Relaxed crystal structures

Sb2POF13 (P21/c), relaxed in r2SCAN+rVV10:
{"group": "P2_1/c", "cell": {"a": 7.06, "b": 14.354, "c": 9.81, "beta": 94.19}, "sites": [["Sb", "4e", 0.1526, 0.2557, 0.4705], ["Sb", "4e", 0.2094, 0.5579, 0.7016], ["P", "4e", 0.237, 0.6308, 0.1499], ["O", "4e", 0.0504, 0.6768, 0.1313], ["F", "4e", 0.0247, 0.1353, 0.8719], ["F", "4e", 0.0277, 0.7277, 0.4024], ["F", "4e", 0.0425, 0.0428, 0.1731], ["F", "4e", 0.111, 0.5776, 0.8725], ["F", "4e", 0.2242, 0.5274, 0.1309], ["F", "4e", 0.2602, 0.1495, 0.5519], ["F", "4e", 0.2821, 0.2426, 0.3132], ["F", "4e", 0.2783, 0.5487, 0.5227], ["F", "4e", 0.3271, 0.1596, 0.0488], ["F", "4e", 0.3303, 0.6449, 0.2902], ["F", "4e", 0.3312, 0.6741, 0.7181], ["F", "4e", 0.378, 0.6639, 0.0527], ["F", "4e", 0.4117, 0.0119, 0.2813]]}

CsSb2O4(PO4) (C2/m), relaxed in r2SCAN+rVV10:
{"group": "C2/m", "cell": {"a": 18.211, "b": 7.169, "c": 13.714, "beta": 120.47}, "sites": [["Cs", "4i", 0.1103, 0, 0.4272], ["Cs", "4i", 0.137, 0, 0.9165], ["Sb", "4i", 0.3725, 0, 0.2276], ["Sb", "4i", 0.4511, 0, 0.7361], ["Sb", "8j", 0.2057, 0.2511, 0.2311], ["P", "4i", 0.3425, 0, 0.4376], ["P", "4i", 0.3937, 0, 0.0032], ["O", "4i", 0.1604, 0, 0.1902], ["O", "4i", 0.247, 0, 0.7247], ["O", "4i", 0.3377, 0, 0.0582], ["O", "4i", 0.3926, 0, 0.5648], ["O", "4i", 0.4045, 0, 0.3924], ["O", "4i", 0.4884, 0, 0.093], ["O", "8j", 0.0358, 0.3205, 0.7418], ["O", "8j", 0.1197, 0.2942, 0.273], ["O", "8j", 0.1254, 0.3225, 0.0684], ["O", "8j", 0.2077, 0.2972, 0.8103], ["O", "8j", 0.2143, 0.3239, 0.6035]]}

TlSb(PO4)2 (P-3), relaxed in r2SCAN+rVV10:
{"group": "P-3", "cell": {"a": 4.778, "c": 8.56}, "sites": [["Tl", "1a", 0, 0, 0], ["Sb", "1b", 0, 0, 0.5], ["P", "2d", "1/3", "2/3", 0.2953], ["O", "2d", "1/3", "2/3", 0.1224], ["O", "6g", 0.0457, 0.3496, 0.3633]]}

LiSb2(PO4)3 (P21/c), relaxed in r2SCAN+rVV10:
{"group": "P2_1/c", "cell": {"a": 8.528, "b": 9.06, "c": 14.432, "beta": 125.1}, "sites": [["Li", "4e", 0.1295, 0.2415, 0.3427], ["Sb", "4e", 0.1446, 0.5675, 0.393], ["Sb", "4e", 0.3614, 0.5182, 0.1174], ["P", "4e", 0.0317, 0.2452, 0.493], ["P", "4e", 0.2464, 0.5865, 0.8525], ["P", "4e", 0.4754, 0.1575, 0.8483], ["O", "4e", 0.0444, 0.1893, 0.0949], ["O", "4e", 0.0151, 0.1383, 0.9124], ["O", "4e", 0.1246, 0.0497, 0.296], ["O", "4e", 0.1258, 0.6263, 0.0699], ["O", "4e", 0.1265, 0.7261, 0.8045], ["O", "4e", 0.2206, 0.1614, 0.5339], ["O", "4e", 0.3678, 0.1702, 0.901], ["O", "4e", 0.3446, 0.5869, 0.9826], ["O", "4e", 0.3189, 0.6007, 0.5716], ["O", "4e", 0.4085, 0.597, 0.834], ["O", "4e", 0.362, 0.4507, 0.2454], ["O", "4e", 0.5159, 0.691, 0.2022]]}

NaSb(PO4)2 (R-3), relaxed in r2SCAN+rVV10:
{"group": "R-3", "cell": {"a": 4.735, "c": 22.221}, "sites": [["Na", "3b", 0, 0, 0.5], ["Sb", "3a", 0, 0, 0], ["P", "6c", 0, 0, 0.2543], ["O", "6c", 0, 0, 0.1881], ["O", "18f", 0.0376, 0.3508, 0.9475]]}
